Relaxed surfaces of Ag3CdIn (P21/m)

Miller indices refer to the conventional cell with roughly a = 5.3 Å, b = 4.8 Å, c = 8.0 Å, beta = 108.0°. A slab's termination, or an adsorbate's site, needn't be the most stable one. Unless it was free, the lattice is the bulk crystal's, which may come from another functional.

A (010) slab with OH added as an adsorbate (12 Ag, 4 Cd, 1 H, 4 In and 1 O atoms), relaxed in r2SCAN with the first 10 atoms held:
22
Lattice="5.2115 0 0 -2.552 7.5319 0 0 0 21.6198" pbc="T T F"
In 2.122 0.75 5.663
Cd 2.21 3.842 5.83
Ag 2.243 6.805 5.941
Ag -0.454 2.247 5.986
Ag -0.4 5.245 5.97
In 0.547 6.793 8.29
Ag 0.478 0.715 8.362
Ag 3.018 2.253 8.364
Cd 0.408 3.659 8.357
Ag 3.103 5.261 8.351
Cd 2.242 3.861 10.744
In 2.108 0.694 10.796
Ag -0.465 2.27 10.758
Ag -0.359 5.26 10.782
Ag 2.173 6.819 10.755
Ag 3.039 2.378 13.12
Ag 2.928 5.348 13.061
Ag 0.566 0.736 13.187
Cd 0.447 3.566 13.274
In 0.691 7.139 13.646
O -0.268 5.345 14.508
H -0.347 5.278 15.466

A (010) slab with OH added as an adsorbate (12 Ag, 4 Cd, 1 H, 4 In and 1 O atoms), relaxed in r2SCAN with the first 10 atoms held:
22
Lattice="5.2115 0 0 -2.552 7.5319 0 0 0 21.6198" pbc="T T F"
In 2.122 0.75 5.663
Cd 2.21 3.842 5.83
Ag 2.243 6.805 5.941
Ag -0.454 2.247 5.986
Ag -0.4 5.245 5.97
In 0.547 6.793 8.29
Ag 0.478 0.715 8.362
Ag 3.018 2.253 8.364
Cd 0.408 3.659 8.357
Ag 3.103 5.261 8.351
In 2.069 0.723 10.74
Ag -0.469 2.236 10.727
Cd 2.263 3.871 10.775
Ag -0.304 5.248 10.815
Ag 2.153 6.801 10.799
Ag 3.038 2.238 13.083
Ag 3.271 5.275 13.093
Ag 0.403 0.642 13.193
Cd 0.393 3.443 13.302
In 0.471 6.946 13.557
O 1.289 5.12 14.547
H 1.367 5.059 15.506

A (010) slab with OH added as an adsorbate (12 Ag, 4 Cd, 1 H, 4 In and 1 O atoms), relaxed in r2SCAN with the first 10 atoms held:
22
Lattice="5.2115 0 0 -2.552 7.5319 0 0 0 21.6198" pbc="T T F"
In 2.122 0.75 5.663
Cd 2.21 3.842 5.83
Ag 2.243 6.805 5.941
Ag -0.454 2.247 5.986
Ag -0.4 5.245 5.97
In 0.547 6.793 8.29
Ag 0.478 0.715 8.362
Ag 3.018 2.253 8.364
Cd 0.408 3.659 8.357
Ag 3.103 5.261 8.351
Cd 2.221 3.835 10.741
In 2.104 0.687 10.799
Ag -0.459 2.26 10.782
Ag -0.342 5.25 10.763
Ag 2.159 6.827 10.751
Ag 3.012 5.317 12.988
Ag 3.002 2.357 13.126
Ag 0.59 0.665 13.225
Cd 0.381 3.534 13.345
In 0.712 7.099 13.704
O 0.27 5.271 14.779
H -0.512 5.301 15.344

A (010) slab (12 Ag, 4 Cd and 4 In atoms), relaxed in r2SCAN with the first 10 atoms held:
20
Lattice="5.2115 0 0 -2.552 7.5319 0 0 0 21.6198" pbc="T T F"
In 2.122 0.75 5.663
Cd 2.21 3.842 5.83
Ag 2.243 6.805 5.941
Ag -0.454 2.247 5.986
Ag -0.4 5.245 5.97
In 0.547 6.793 8.29
Ag 0.478 0.715 8.362
Ag 3.018 2.253 8.364
Cd 0.408 3.659 8.357
Ag 3.103 5.261 8.351
In 2.096 0.723 10.827
Ag -0.457 2.255 10.769
Cd 2.245 3.872 10.772
Ag -0.366 5.271 10.76
Ag 2.169 6.815 10.756
Ag 3.053 2.3 13.14
Ag 3.115 5.308 13.146
Ag 0.419 0.735 13.193
Cd 0.449 3.695 13.304
In 0.54 6.822 13.492
